Relaxed structures from a DFT study of P on Se's site beside a vacancy of Se across the layer in free-standing monolayer 2H-WSe2

They can include metastable forms and reference structures, such as a clean host or a free molecule. Learned potentials proposed many of the starting structures, and made any amorphous part.

A slab (PSe70W36, charge +2, net moment 1 μB), relaxed in r2SCAN+rVV10:
107
Lattice="19.7951 0 0 -9.8975 17.143 0 0 0 19" pbc="T T F"
Se 3.272 1.9 7.818
Se 6.596 1.9 7.799
Se 9.897 1.903 7.798
Se 13.201 1.901 7.8
Se 16.526 1.899 7.82
Se -1.628 4.735 7.818
Se 1.629 4.735 7.815
Se 4.941 4.759 7.814
Se 8.249 4.76 7.791
Se 11.547 4.757 7.791
Se 14.853 4.759 7.818
Se -3.297 7.616 7.802
Se -0.001 7.588 7.841
Se 3.298 7.617 7.802
Se 6.595 7.617 7.79
Se 9.896 7.621 7.787
Se 13.201 7.618 7.791
Se -4.946 10.479 7.798
Se -1.644 10.471 7.806
Se 1.646 10.469 7.805
Se 4.944 10.48 7.798
Se 8.249 10.477 7.791
Se 11.547 10.475 7.791
Se -6.595 13.335 7.801
Se -3.304 13.336 7.806
Se -0.001 13.335 7.807
Se 3.305 13.337 7.806
Se 6.596 13.334 7.803
Se 9.896 13.342 7.812
Se -8.26 16.215 7.816
Se -4.976 16.207 7.835
Se -1.653 16.191 7.806
Se 1.655 16.188 7.807
Se 4.975 16.208 7.838
Se 8.26 16.217 7.816
W 3.255 0.022 9.507
W 6.601 0.008 9.477
W 9.899 0.003 9.47
W 13.192 0.011 9.479
W 16.541 0.022 9.51
W 4.957 2.843 9.475
W 14.842 2.84 9.478
W 1.771 2.928 9.547
W 8.245 2.857 9.463
W 11.549 2.855 9.464
W -3.282 5.723 9.479
W 0.001 5.661 9.51
W 3.282 5.723 9.477
W 6.606 5.716 9.461
W 9.899 5.718 9.456
W 13.186 5.719 9.463
W -4.949 8.573 9.465
W -1.664 8.569 9.479
W 1.662 8.568 9.478
W 4.953 8.574 9.464
W 8.245 8.57 9.456
W 11.549 8.567 9.457
W -3.297 11.426 9.47
W 0.002 11.429 9.474
W 3.295 11.428 9.47
W 6.601 11.423 9.464
W 9.898 11.425 9.461
W 13.193 11.426 9.463
W -8.233 14.285 9.475
W -4.954 14.282 9.477
W -1.655 14.285 9.473
W 1.654 14.283 9.474
W 4.955 14.281 9.479
W 8.232 14.289 9.477
W 9.897 17.007 9.544
W 18.019 2.93 9.552
P -0.002 1.907 10.564
Se 6.612 1.908 11.144
Se 9.896 1.909 11.132
Se 13.183 1.909 11.147
Se 4.959 4.769 11.128
Se 8.255 4.765 11.127
Se 11.54 4.763 11.129
Se 14.834 4.769 11.128
Se -3.313 7.628 11.146
Se -0.001 7.617 11.138
Se 3.315 7.628 11.144
Se 6.603 7.619 11.129
Se 9.896 7.621 11.123
Se 13.193 7.621 11.13
Se -4.953 10.477 11.132
Se -1.649 10.477 11.142
Se 1.65 10.476 11.142
Se 4.95 10.476 11.132
Se 8.251 10.469 11.128
Se 11.544 10.468 11.127
Se -6.594 13.317 11.143
Se -3.301 13.33 11.141
Se -0.002 13.335 11.139
Se 3.301 13.331 11.142
Se 6.596 13.315 11.143
Se 9.897 13.322 11.13
Se -4.953 16.194 11.14
Se -1.647 16.191 11.14
Se 1.647 16.189 11.141
Se 4.951 16.194 11.14
Se 3.337 1.918 11.205
Se 16.458 1.916 11.21
Se -1.678 4.786 11.213
Se 1.68 4.783 11.21
Se -8.245 16.149 11.203
Se 8.246 16.151 11.206

A slab (PSe70W36, charge +1), relaxed in r2SCAN+rVV10:
107
Lattice="19.7951 0 0 -9.8975 17.143 0 0 0 19" pbc="T T F"
Se 3.27 1.901 7.821
Se 6.598 1.902 7.804
Se 9.898 1.901 7.804
Se 13.198 1.902 7.805
Se 16.525 1.901 7.822
Se -1.632 4.739 7.822
Se 1.631 4.739 7.821
Se 4.943 4.759 7.818
Se 8.247 4.761 7.793
Se 11.548 4.76 7.794
Se 14.852 4.758 7.819
Se -3.296 7.62 7.804
Se 0 7.588 7.842
Se 3.296 7.62 7.804
Se 6.597 7.619 7.793
Se 9.898 7.619 7.793
Se 13.198 7.619 7.794
Se -4.946 10.478 7.804
Se -1.647 10.471 7.809
Se 1.647 10.472 7.809
Se 4.946 10.478 7.804
Se 8.247 10.478 7.793
Se 11.548 10.477 7.793
Se -6.596 13.336 7.804
Se -3.302 13.338 7.809
Se 0 13.333 7.814
Se 3.302 13.338 7.81
Se 6.596 13.336 7.805
Se 9.897 13.34 7.818
Se -8.259 16.218 7.821
Se -4.976 16.206 7.841
Se -1.655 16.191 7.809
Se 1.655 16.191 7.81
Se 4.976 16.206 7.843
Se 8.259 16.218 7.822
W 3.256 0.025 9.51
W 6.602 0.01 9.48
W 13.193 0.01 9.481
W 16.539 0.025 9.512
W 4.955 2.841 9.478
W 14.839 2.841 9.479
W 1.768 2.926 9.549
W 8.247 2.861 9.466
W 11.548 2.86 9.466
W -3.289 5.728 9.479
W 0 5.664 9.511
W 3.289 5.728 9.478
W 6.606 5.719 9.463
W 9.898 5.713 9.458
W 13.189 5.719 9.464
W -1.66 8.57 9.48
W 1.66 8.57 9.48
W 4.951 8.569 9.466
W 8.247 8.572 9.458
W 11.548 8.572 9.458
W 14.844 8.569 9.466
W -3.297 11.43 9.472
W 0 11.424 9.476
W 3.297 11.43 9.473
W 6.602 11.428 9.466
W 9.897 11.419 9.464
W 13.193 11.428 9.466
W -8.231 14.288 9.478
W -4.955 14.277 9.48
W -1.653 14.288 9.476
W 1.653 14.288 9.477
W 4.955 14.277 9.481
W 8.231 14.288 9.479
W 0 17.14 9.472
W 18.027 2.925 9.55
W 9.898 17.007 9.55
P 0 1.905 10.568
Se 6.615 1.911 11.145
Se 9.897 1.908 11.131
Se 13.18 1.911 11.146
Se 4.961 4.769 11.128
Se 8.253 4.766 11.13
Se 11.542 4.766 11.13
Se 14.834 4.769 11.129
Se -3.312 7.631 11.146
Se 0 7.616 11.14
Se 3.312 7.63 11.146
Se 6.605 7.621 11.13
Se 9.897 7.619 11.122
Se 13.19 7.621 11.13
Se -4.952 10.475 11.131
Se -1.651 10.477 11.143
Se 1.651 10.477 11.143
Se 4.952 10.474 11.131
Se 8.249 10.469 11.13
Se 11.546 10.47 11.13
Se -6.595 13.316 11.146
Se -3.299 13.332 11.143
Se 0 13.333 11.139
Se 3.299 13.331 11.144
Se 6.595 13.316 11.146
Se 9.898 13.319 11.129
Se -4.951 16.192 11.139
Se -1.648 16.191 11.143
Se 1.648 16.191 11.144
Se 4.951 16.192 11.14
Se 3.337 1.92 11.206
Se 16.458 1.921 11.207
Se -1.682 4.787 11.207
Se 1.682 4.787 11.207
Se -8.243 16.15 11.206
Se 8.243 16.15 11.207

A slab (PSe70W36, charge +1, net moment 2 μB), relaxed in r2SCAN+rVV10:
107
Lattice="19.7951 0 0 -9.8975 17.143 0 0 0 19" pbc="T T F"
Se 3.296 1.888 7.787
Se 6.604 1.9 7.791
Se 9.897 1.899 7.783
Se 13.192 1.901 7.792
Se 16.5 1.893 7.791
Se -1.635 4.717 7.832
Se 1.632 4.711 7.833
Se 4.944 4.753 7.81
Se 8.25 4.76 7.778
Se 11.545 4.76 7.78
Se 14.85 4.754 7.813
Se -3.299 7.609 7.796
Se 0 7.6 7.815
Se 3.298 7.607 7.794
Se 6.595 7.617 7.779
Se 9.897 7.622 7.772
Se 13.199 7.618 7.78
Se -4.946 10.479 7.78
Se -1.647 10.467 7.791
Se 1.647 10.467 7.79
Se 4.946 10.478 7.779
Se 8.248 10.48 7.772
Se 11.548 10.479 7.772
Se -6.593 13.338 7.779
Se -3.299 13.333 7.788
Se 0 13.331 7.788
Se 3.3 13.333 7.787
Se 6.594 13.339 7.778
Se 9.898 13.35 7.79
Se -8.244 16.229 7.791
Se -4.961 16.2 7.82
Se -1.65 16.186 7.789
Se 1.651 16.186 7.789
Se 4.963 16.201 7.819
Se 8.251 16.232 7.795
W 9.897 5.72 9.443
W 4.952 8.577 9.449
W 8.248 8.574 9.439
W 11.546 8.574 9.44
W -6.601 11.431 9.444
W 6.6 11.431 9.443
W 9.898 11.43 9.437
W -8.229 14.295 9.449
W 8.23 14.295 9.449
W 3.281 0.024 9.492
W 6.612 0.001 9.463
W 13.183 0.001 9.463
W 16.515 0.025 9.491
W 4.963 2.835 9.469
W 14.831 2.836 9.472
W 8.255 2.858 9.45
W 11.538 2.857 9.451
W -3.293 5.722 9.48
W -0.001 5.707 9.499
W 3.292 5.719 9.476
W 6.609 5.715 9.45
W 13.185 5.716 9.453
W -4.952 8.579 9.451
W -1.657 8.566 9.464
W 1.657 8.565 9.463
W -3.299 11.426 9.451
W 0 11.427 9.455
W 3.299 11.426 9.45
W -4.95 14.276 9.458
W -1.649 14.282 9.456
W 1.65 14.282 9.455
W 4.952 14.276 9.457
W 9.904 17.042 9.496
W 0 17.14 9.454
W 1.853 2.889 9.565
W 17.931 2.906 9.572
P -0.007 1.943 10.513
Se 6.628 1.903 11.129
Se 9.896 1.903 11.119
Se 13.165 1.903 11.13
Se 4.969 4.767 11.122
Se 8.258 4.766 11.115
Se 11.535 4.766 11.116
Se 14.825 4.768 11.125
Se -3.317 7.635 11.132
Se 0.001 7.634 11.136
Se 3.316 7.631 11.13
Se 6.606 7.625 11.111
Se 9.896 7.626 11.107
Se 13.188 7.626 11.113
Se -4.955 10.482 11.115
Se -1.651 10.478 11.122
Se 1.652 10.478 11.121
Se 4.955 10.481 11.113
Se 8.252 10.477 11.105
Se 11.542 10.477 11.106
Se -6.599 13.323 11.121
Se -3.297 13.327 11.122
Se 0.001 13.331 11.121
Se 3.299 13.327 11.12
Se 6.6 13.323 11.12
Se 9.897 13.333 11.1
Se -4.94 16.182 11.124
Se -1.642 16.183 11.126
Se 1.643 16.183 11.126
Se 4.941 16.182 11.123
Se 3.38 1.891 11.225
Se 16.411 1.888 11.228
Se -1.666 4.811 11.199
Se 1.666 4.8 11.191
Se -8.25 16.168 11.165
Se 8.253 16.17 11.162

A slab (PSe70W36, net moment 1 μB), relaxed in r2SCAN+rVV10:
107
Lattice="19.7951 0 0 -9.8975 17.143 0 0 0 19" pbc="T T F"
Se 6.572 1.9 7.818
Se 9.897 1.9 7.808
Se 13.222 1.901 7.816
Se 4.926 4.748 7.821
Se 14.868 4.749 7.819
Se 8.24 4.755 7.798
Se 11.554 4.755 7.797
Se -3.284 7.598 7.817
Se 0 7.575 7.846
Se 3.283 7.597 7.817
Se 6.589 7.614 7.798
Se 9.897 7.618 7.792
Se 13.205 7.615 7.798
Se -4.946 10.477 7.807
Se -1.647 10.465 7.818
Se 1.647 10.465 7.818
Se 4.946 10.477 7.807
Se 8.246 10.484 7.798
Se 11.549 10.484 7.797
Se -3.307 13.34 7.818
Se 0 13.332 7.818
Se 3.307 13.34 7.818
Se -6.608 13.357 7.817
Se 6.608 13.356 7.816
Se 9.897 13.358 7.819
Se -4.986 16.211 7.846
Se -1.66 16.192 7.818
Se 1.66 16.192 7.817
Se 4.986 16.211 7.845
Se 3.213 1.9 7.865
Se 16.582 1.9 7.863
Se -1.604 4.689 7.863
Se 1.603 4.688 7.866
Se -8.288 16.267 7.864
Se 8.288 16.266 7.864
W 3.264 0.019 9.533
W 6.591 0.005 9.489
W 9.898 -0.001 9.476
W 13.204 0.004 9.487
W 16.53 0.02 9.531
W 4.93 2.85 9.493
W 8.241 2.855 9.469
W 11.554 2.855 9.468
W 14.866 2.85 9.491
W -3.285 5.7 9.492
W -0.001 5.673 9.533
W 3.284 5.7 9.492
W 6.594 5.711 9.466
W 9.897 5.712 9.457
W 13.2 5.711 9.465
W -4.945 8.565 9.468
W -1.651 8.561 9.488
W 1.651 8.561 9.488
W 4.944 8.565 9.469
W 8.246 8.572 9.457
W 11.548 8.572 9.457
W -6.601 11.434 9.468
W -3.299 11.428 9.476
W 0 11.424 9.481
W 3.299 11.427 9.476
W 6.601 11.434 9.468
W 9.898 11.432 9.465
W -8.252 14.304 9.491
W -4.958 14.289 9.489
W -1.653 14.287 9.482
W 1.653 14.287 9.481
W 4.958 14.288 9.487
W 8.252 14.304 9.491
W 0 0.039 9.588
W -1.615 2.837 9.586
W 1.616 2.835 9.588
P 0 1.904 11.01
Se 6.599 1.91 11.149
Se 9.898 1.909 11.133
Se 13.197 1.911 11.146
Se 4.954 4.764 11.143
Se 8.25 4.764 11.127
Se 11.545 4.764 11.127
Se 14.841 4.764 11.142
Se -3.306 7.615 11.147
Se 3.305 7.615 11.148
Se 6.602 7.618 11.127
Se 9.897 7.618 11.119
Se 13.193 7.618 11.126
Se -4.954 10.473 11.133
Se -1.652 10.475 11.145
Se 1.652 10.475 11.146
Se 4.953 10.473 11.133
Se 8.25 10.473 11.126
Se 11.545 10.472 11.127
Se -6.605 13.329 11.147
Se -3.301 13.33 11.146
Se 0 13.332 11.144
Se 3.301 13.331 11.145
Se 6.604 13.329 11.147
Se 9.897 13.327 11.141
Se -1.649 16.192 11.146
Se 1.649 16.192 11.145
Se 3.297 1.922 11.208
Se 16.499 1.923 11.205
Se -1.665 4.748 11.207
Se 1.664 4.749 11.206
Se 0 7.618 11.161
Se -8.266 16.182 11.207
Se -4.949 16.19 11.162
Se 4.949 16.19 11.16
Se 8.265 16.182 11.206

A slab (PSe70W36, net moment 1 μB), relaxed in r2SCAN+rVV10:
107
Lattice="19.7951 0 0 -9.8975 17.143 0 0 0 19" pbc="T T F"
Se 6.573 1.901 7.817
Se 9.898 1.901 7.808
Se 13.222 1.901 7.817
Se 4.927 4.748 7.819
Se 14.868 4.748 7.819
Se 8.241 4.756 7.799
Se 11.554 4.756 7.799
Se -3.284 7.597 7.817
Se 0 7.575 7.845
Se 3.284 7.597 7.817
Se 6.59 7.615 7.799
Se 9.898 7.618 7.794
Se 13.205 7.615 7.799
Se -4.946 10.477 7.808
Se -1.647 10.465 7.818
Se 1.647 10.465 7.818
Se 4.946 10.476 7.808
Se 8.247 10.484 7.799
Se 11.548 10.484 7.799
Se -3.307 13.34 7.818
Se 0 13.332 7.818
Se 3.307 13.34 7.818
Se -6.609 13.356 7.817
Se 6.609 13.356 7.817
Se 9.898 13.357 7.819
Se -4.986 16.211 7.845
Se -1.66 16.192 7.818
Se 1.66 16.192 7.817
Se 4.986 16.211 7.845
Se 3.213 1.9 7.862
Se 16.582 1.9 7.862
Se -1.603 4.688 7.862
Se 1.603 4.688 7.862
Se -8.287 16.266 7.862
Se 8.288 16.266 7.862
W 3.265 0.019 9.532
W 6.591 0.005 9.488
W 9.898 -0.001 9.476
W 13.205 0.005 9.487
W 16.531 0.019 9.531
W 4.93 2.85 9.491
W 8.241 2.855 9.469
W 11.554 2.855 9.469
W 14.865 2.85 9.491
W -3.285 5.7 9.491
W 0 5.673 9.531
W 3.285 5.699 9.491
W 6.595 5.711 9.467
W 9.898 5.711 9.459
W 13.2 5.711 9.467
W -4.944 8.565 9.469
W -1.651 8.561 9.488
W 1.651 8.561 9.488
W 4.945 8.565 9.469
W 8.246 8.571 9.459
W 11.549 8.571 9.459
W -6.601 11.434 9.469
W -3.299 11.428 9.476
W 0 11.424 9.481
W 3.299 11.428 9.476
W 6.601 11.434 9.469
W 9.898 11.432 9.467
W -8.252 14.304 9.491
W -4.958 14.289 9.488
W -1.653 14.287 9.481
W 1.653 14.287 9.481
W 4.958 14.289 9.488
W 8.252 14.304 9.491
W 0 0.037 9.586
W -1.616 2.837 9.585
W 1.616 2.836 9.586
P 0 1.903 11.008
Se 6.598 1.91 11.147
Se 9.898 1.909 11.133
Se 13.197 1.91 11.147
Se 4.954 4.764 11.142
Se 8.25 4.763 11.128
Se 11.546 4.763 11.128
Se 14.842 4.764 11.142
Se -3.305 7.615 11.147
Se 3.305 7.615 11.147
Se 6.602 7.618 11.128
Se 9.898 7.618 11.121
Se 13.194 7.618 11.128
Se -4.953 10.473 11.133
Se -1.652 10.474 11.145
Se 1.652 10.474 11.145
Se 4.953 10.473 11.133
Se 8.249 10.472 11.128
Se 11.546 10.472 11.128
Se -6.604 13.329 11.147
Se -3.301 13.331 11.145
Se 0 13.332 11.143
Se 3.301 13.331 11.145
Se 6.604 13.329 11.147
Se 9.898 13.327 11.142
Se -1.649 16.192 11.145
Se 1.649 16.192 11.145
Se 3.297 1.923 11.206
Se 16.498 1.923 11.206
Se -1.665 4.749 11.206
Se 1.665 4.749 11.206
Se 0 7.617 11.16
Se -8.266 16.182 11.206
Se -4.949 16.19 11.16
Se 4.949 16.19 11.16
Se 8.266 16.182 11.206

A slab (PSe70W36, net moment 1 μB), relaxed in r2SCAN+rVV10:
107
Lattice="19.7951 0 0 -9.8975 17.143 0 0 0 19" pbc="T T F"
Se 3.256 1.882 7.807
Se 6.592 1.896 7.787
Se 9.897 1.901 7.79
Se 13.204 1.905 7.796
Se 16.539 1.919 7.832
Se 1.608 4.737 7.807
Se -1.637 4.762 7.806
Se 4.93 4.751 7.799
Se 8.243 4.758 7.778
Se 11.549 4.761 7.784
Se 14.858 4.759 7.821
Se -3.298 7.627 7.798
Se -0.005 7.6 7.83
Se 3.288 7.618 7.787
Se 6.592 7.617 7.777
Se 9.896 7.618 7.781
Se 13.198 7.619 7.786
Se -4.944 10.479 7.795
Se -1.647 10.475 7.799
Se 1.647 10.475 7.795
Se 4.945 10.478 7.789
Se 8.248 10.479 7.784
Se 11.548 10.478 7.786
Se -6.591 13.33 7.798
Se -3.299 13.337 7.799
Se 0.002 13.335 7.799
Se 3.305 13.34 7.795
Se 6.602 13.339 7.796
Se 9.901 13.345 7.821
Se -8.241 16.201 7.805
Se -4.968 16.196 7.83
Se -1.652 16.189 7.795
Se 1.658 16.193 7.795
Se 4.976 16.207 7.83
Se 8.282 16.221 7.832
W 8.241 2.857 9.448
W 6.597 5.714 9.444
W 9.893 5.71 9.444
W 4.945 8.566 9.448
W 8.242 8.569 9.444
W 11.546 8.571 9.448
W 3.269 0.003 9.502
W 6.605 0.005 9.466
W 13.193 0.009 9.469
W 16.526 0.018 9.504
W 4.946 2.834 9.457
W 14.836 2.842 9.482
W 1.733 2.905 9.519
W 11.546 2.859 9.454
W -3.287 5.746 9.478
W -0.012 5.687 9.502
W 3.277 5.723 9.457
W 13.187 5.721 9.457
W -1.661 8.58 9.473
W 1.657 8.575 9.465
W 14.842 8.574 9.458
W -3.294 11.432 9.463
W 0.002 11.428 9.463
W 3.297 11.431 9.457
W 6.599 11.427 9.454
W 9.899 11.417 9.457
W 13.197 11.424 9.458
W -8.215 14.281 9.478
W -4.948 14.272 9.473
W -1.649 14.288 9.463
W 1.654 14.289 9.461
W 4.955 14.278 9.469
W 8.229 14.284 9.482
W 0.001 17.14 9.457
W 18.011 2.991 9.569
W 9.947 16.96 9.569
P -0.03 1.888 10.535
Se 6.605 1.909 11.127
Se 9.892 1.908 11.114
Se 13.174 1.909 11.138
Se 4.948 4.762 11.105
Se 8.244 4.763 11.11
Se 11.537 4.765 11.117
Se 14.832 4.773 11.124
Se -3.315 7.646 11.141
Se 0.002 7.631 11.132
Se 3.306 7.623 11.127
Se 6.597 7.615 11.11
Se 9.892 7.616 11.107
Se 13.187 7.623 11.121
Se -4.949 10.476 11.123
Se -1.647 10.485 11.133
Se 1.653 10.481 11.128
Se 4.949 10.47 11.114
Se 8.245 10.466 11.116
Se 11.546 10.467 11.121
Se -6.583 13.307 11.141
Se -3.291 13.331 11.133
Se 0.004 13.336 11.125
Se 3.299 13.331 11.128
Se 6.59 13.312 11.138
Se 9.9 13.315 11.124
Se -4.938 16.187 11.132
Se -1.644 16.192 11.128
Se 1.647 16.191 11.128
Se 4.946 16.189 11.13
Se 3.318 1.916 11.178
Se 16.447 1.904 11.203
Se -1.682 4.831 11.223
Se 1.668 4.773 11.178
Se -8.205 16.128 11.222
Se 8.223 16.148 11.202

A slab (PSe70W36, net moment 3 μB), relaxed in r2SCAN+rVV10:
107
Lattice="19.7951 0 0 -9.8975 17.143 0 0 0 19" pbc="T T F"
Se 3.212 1.884 7.824
Se 6.575 1.896 7.783
Se 9.896 1.902 7.781
Se 13.227 1.908 7.8
Se -1.614 4.731 7.807
Se 1.589 4.695 7.823
Se 4.92 4.744 7.788
Se 8.238 4.755 7.773
Se 11.553 4.757 7.779
Se 14.867 4.755 7.804
Se -3.29 7.608 7.798
Se -0.002 7.591 7.817
Se 3.281 7.602 7.784
Se 6.588 7.614 7.773
Se 9.894 7.617 7.771
Se 13.201 7.617 7.778
Se -4.945 10.478 7.783
Se -1.646 10.472 7.79
Se 1.65 10.471 7.791
Se 4.947 10.475 7.783
Se 8.247 10.483 7.781
Se 11.547 10.48 7.779
Se -6.603 13.346 7.799
Se -3.301 13.338 7.79
Se 0.003 13.334 7.79
Se 3.311 13.341 7.794
Se 6.618 13.356 7.802
Se 9.902 13.353 7.805
Se -8.256 16.235 7.807
Se -4.973 16.202 7.817
Se -1.654 16.192 7.79
Se 1.663 16.195 7.793
Se 4.975 16.204 7.81
Se 16.598 1.92 7.874
Se 8.314 16.27 7.875
W 9.899 0.001 9.45
W 8.235 2.853 9.442
W 11.548 2.854 9.447
W 6.587 5.707 9.436
W 9.893 5.711 9.436
W 13.199 5.716 9.448
W -4.951 8.573 9.447
W 4.94 8.561 9.443
W 8.243 8.568 9.437
W 11.544 8.569 9.439
W -6.597 11.425 9.448
W 6.596 11.43 9.449
W 9.901 11.428 9.45
W 6.596 0.004 9.459
W 13.209 0.005 9.465
W 16.496 -0.001 9.507
W 1.583 2.818 9.513
W 4.927 2.841 9.454
W 14.865 2.861 9.481
W -3.287 5.71 9.475
W -0.019 5.688 9.501
W 3.275 5.702 9.454
W -1.65 8.574 9.464
W 1.652 8.566 9.46
W -3.296 11.429 9.452
W 0.002 11.428 9.455
W 3.302 11.428 9.451
W -8.244 14.297 9.476
W -4.945 14.283 9.464
W -1.648 14.286 9.454
W 1.653 14.287 9.455
W 4.96 14.293 9.466
W 8.262 14.299 9.483
W -6.629 17.138 9.502
W -1.636 2.969 9.596
W -9.792 17.098 9.596
P -0.032 1.885 10.956
Se 6.59 1.909 11.119
Se 9.89 1.909 11.109
Se 13.192 1.913 11.126
Se 4.939 4.755 11.105
Se 8.24 4.761 11.1
Se 11.54 4.763 11.105
Se 14.837 4.774 11.13
Se -3.309 7.633 11.123
Se 0.003 7.628 11.133
Se 3.299 7.608 11.12
Se 6.595 7.611 11.101
Se 9.892 7.614 11.1
Se 13.19 7.622 11.109
Se -4.949 10.475 11.113
Se -1.648 10.482 11.123
Se 1.654 10.478 11.119
Se 4.949 10.467 11.111
Se 8.246 10.468 11.107
Se 11.548 10.467 11.11
Se -6.59 13.317 11.124
Se -3.292 13.33 11.123
Se 0.003 13.334 11.119
Se 3.302 13.331 11.119
Se 6.604 13.324 11.128
Se 9.904 13.318 11.131
Se -4.938 16.188 11.133
Se -1.645 16.193 11.118
Se 1.649 16.194 11.118
Se 4.938 16.184 11.148
Se 3.272 1.921 11.151
Se 16.49 1.906 11.184
Se 1.65 4.73 11.152
Se -1.672 4.819 11.228
Se -8.209 16.141 11.229
Se 8.248 16.184 11.184

A slab (PSe70W36, charge +1), relaxed in HSE06:
107
Lattice="19.7233 0 0 -9.8616 17.0809 0 0 0 19" pbc="T T F"
Se 3.261 1.894 7.826
Se 6.574 1.894 7.808
Se 9.862 1.894 7.808
Se 13.149 1.894 7.808
Se 16.463 1.895 7.824
Se -1.628 4.723 7.826
Se 1.628 4.721 7.826
Se 4.925 4.741 7.822
Se 8.217 4.743 7.797
Se 11.505 4.743 7.797
Se 14.798 4.742 7.821
Se -3.284 7.593 7.808
Se 0 7.558 7.847
Se 3.284 7.592 7.809
Se 6.572 7.591 7.798
Se 9.861 7.592 7.797
Se 13.15 7.592 7.797
Se -4.927 10.44 7.808
Se -1.641 10.433 7.815
Se 1.641 10.433 7.815
Se 4.927 10.44 7.809
Se 8.217 10.44 7.798
Se 11.506 10.44 7.797
Se -6.571 13.288 7.808
Se -3.29 13.29 7.815
Se 0 13.285 7.819
Se 3.29 13.29 7.814
Se 6.572 13.288 7.808
Se 9.862 13.292 7.822
Se -4.958 16.148 7.847
Se -1.649 16.132 7.815
Se 1.649 16.132 7.814
Se 4.959 16.148 7.846
Se -8.229 16.157 7.827
Se 8.23 16.158 7.827
W 3.243 0.025 9.512
W 6.578 0.01 9.482
W 13.145 0.01 9.481
W 16.48 0.026 9.511
W 4.938 2.831 9.48
W 14.786 2.831 9.479
W 8.217 2.85 9.467
W 11.506 2.85 9.466
W 17.97 2.909 9.549
W 0 5.641 9.511
W -3.278 5.707 9.479
W 3.277 5.706 9.48
W 6.582 5.698 9.464
W 9.861 5.692 9.459
W 13.141 5.698 9.464
W -1.654 8.538 9.482
W 1.654 8.538 9.482
W 4.933 8.537 9.467
W 8.216 8.541 9.459
W 11.506 8.541 9.459
W 14.79 8.538 9.467
W -3.285 11.388 9.474
W 0 11.382 9.478
W 3.285 11.388 9.474
W 6.578 11.387 9.467
W 9.862 11.379 9.464
W 13.146 11.387 9.467
W -8.201 14.236 9.48
W -4.937 14.226 9.482
W -1.647 14.236 9.478
W 1.648 14.236 9.478
W 4.937 14.226 9.482
W 8.201 14.237 9.48
W 0 17.078 9.474
W 1.754 2.908 9.551
W 9.862 16.955 9.553
P -0.001 1.898 10.6
Se 6.591 1.904 11.144
Se 9.862 1.902 11.128
Se 13.133 1.904 11.143
Se 8.223 4.749 11.127
Se 11.5 4.749 11.127
Se 4.943 4.751 11.126
Se 14.78 4.751 11.125
Se -3.301 7.602 11.143
Se 0 7.585 11.137
Se 3.3 7.602 11.144
Se 6.581 7.593 11.127
Se 9.861 7.592 11.119
Se 13.142 7.593 11.127
Se -4.934 10.436 11.129
Se -1.645 10.438 11.141
Se 1.645 10.438 11.142
Se 4.934 10.436 11.129
Se 8.219 10.432 11.127
Se 11.504 10.432 11.127
Se -6.571 13.268 11.144
Se -3.287 13.283 11.142
Se 0 13.285 11.137
Se 3.288 13.283 11.142
Se 6.571 13.269 11.144
Se 9.861 13.272 11.126
Se -4.934 16.134 11.139
Se -1.642 16.133 11.142
Se 1.642 16.133 11.141
Se 4.935 16.135 11.137
Se 3.324 1.915 11.203
Se 16.4 1.917 11.201
Se -1.679 4.765 11.201
Se 1.677 4.765 11.202
Se -8.216 16.09 11.203
Se 8.215 16.092 11.202

A slab (PSe70W36, net moment 1 μB), relaxed in HSE06:
107
Lattice="19.7233 0 0 -9.8616 17.0809 0 0 0 19" pbc="T T F"
Se 6.551 1.894 7.822
Se 9.861 1.894 7.814
Se 13.172 1.894 7.821
Se 4.911 4.733 7.824
Se 8.212 4.739 7.805
Se 11.511 4.739 7.804
Se 14.812 4.733 7.822
Se 0 7.55 7.849
Se -3.273 7.573 7.821
Se 3.273 7.572 7.821
Se 6.567 7.588 7.805
Se 9.861 7.591 7.8
Se 13.156 7.588 7.805
Se -4.928 10.439 7.814
Se -1.641 10.428 7.823
Se 1.641 10.428 7.823
Se 4.928 10.439 7.814
Se 8.217 10.446 7.805
Se 11.506 10.446 7.805
Se -6.584 13.307 7.821
Se -3.294 13.292 7.824
Se 0 13.285 7.824
Se 3.294 13.291 7.823
Se 6.583 13.306 7.821
Se 9.862 13.308 7.823
Se -1.653 16.134 7.824
Se 1.653 16.134 7.823
Se -4.967 16.152 7.849
Se 4.967 16.152 7.848
Se 3.207 1.893 7.862
Se 16.517 1.893 7.86
Se -1.599 4.677 7.861
Se 1.6 4.676 7.862
Se -8.255 16.204 7.862
Se 8.255 16.204 7.862
W 3.252 0.02 9.529
W 6.567 0.005 9.49
W 9.862 -0.001 9.479
W 13.157 0.005 9.489
W 16.471 0.02 9.528
W 4.912 2.841 9.491
W 8.211 2.846 9.472
W 11.512 2.846 9.471
W 14.811 2.841 9.489
W -3.273 5.68 9.49
W 0 5.652 9.529
W 3.273 5.68 9.491
W 6.571 5.691 9.469
W 9.862 5.691 9.461
W 13.152 5.691 9.468
W -4.927 8.534 9.471
W -1.645 8.53 9.489
W 1.645 8.531 9.489
W 4.927 8.534 9.471
W 8.216 8.541 9.462
W 11.507 8.541 9.461
W -6.577 11.393 9.471
W -3.287 11.387 9.479
W 0 11.383 9.483
W 3.287 11.387 9.479
W 6.577 11.393 9.471
W 9.862 11.39 9.468
W -4.94 14.237 9.489
W -1.647 14.235 9.484
W 1.647 14.235 9.483
W 4.94 14.237 9.489
W -8.222 14.252 9.491
W 8.222 14.252 9.49
W 0 0.036 9.579
W -1.611 2.828 9.577
W 1.612 2.827 9.578
P 0 1.898 11.001
Se 6.574 1.904 11.145
Se 9.862 1.902 11.132
Se 13.15 1.904 11.144
Se 4.935 4.747 11.139
Se 8.219 4.747 11.127
Se 11.504 4.747 11.127
Se 14.789 4.746 11.138
Se -3.293 7.587 11.144
Se 3.293 7.587 11.145
Se 6.577 7.591 11.127
Se 9.862 7.591 11.12
Se 13.146 7.591 11.127
Se -4.935 10.435 11.132
Se -1.646 10.436 11.144
Se 1.646 10.436 11.144
Se 4.935 10.435 11.132
Se 8.22 10.435 11.127
Se 11.504 10.435 11.127
Se -6.581 13.282 11.145
Se -3.29 13.283 11.144
Se 0 13.285 11.142
Se 3.29 13.283 11.144
Se 6.581 13.282 11.145
Se 9.861 13.28 11.138
Se -1.643 16.134 11.144
Se 1.644 16.134 11.144
Se 3.282 1.918 11.2
Se 16.442 1.919 11.198
Se -1.659 4.729 11.198
Se 1.659 4.729 11.199
Se 0 7.588 11.157
Se -8.239 16.125 11.199
Se -4.933 16.133 11.157
Se 4.933 16.133 11.156
Se 8.238 16.125 11.199
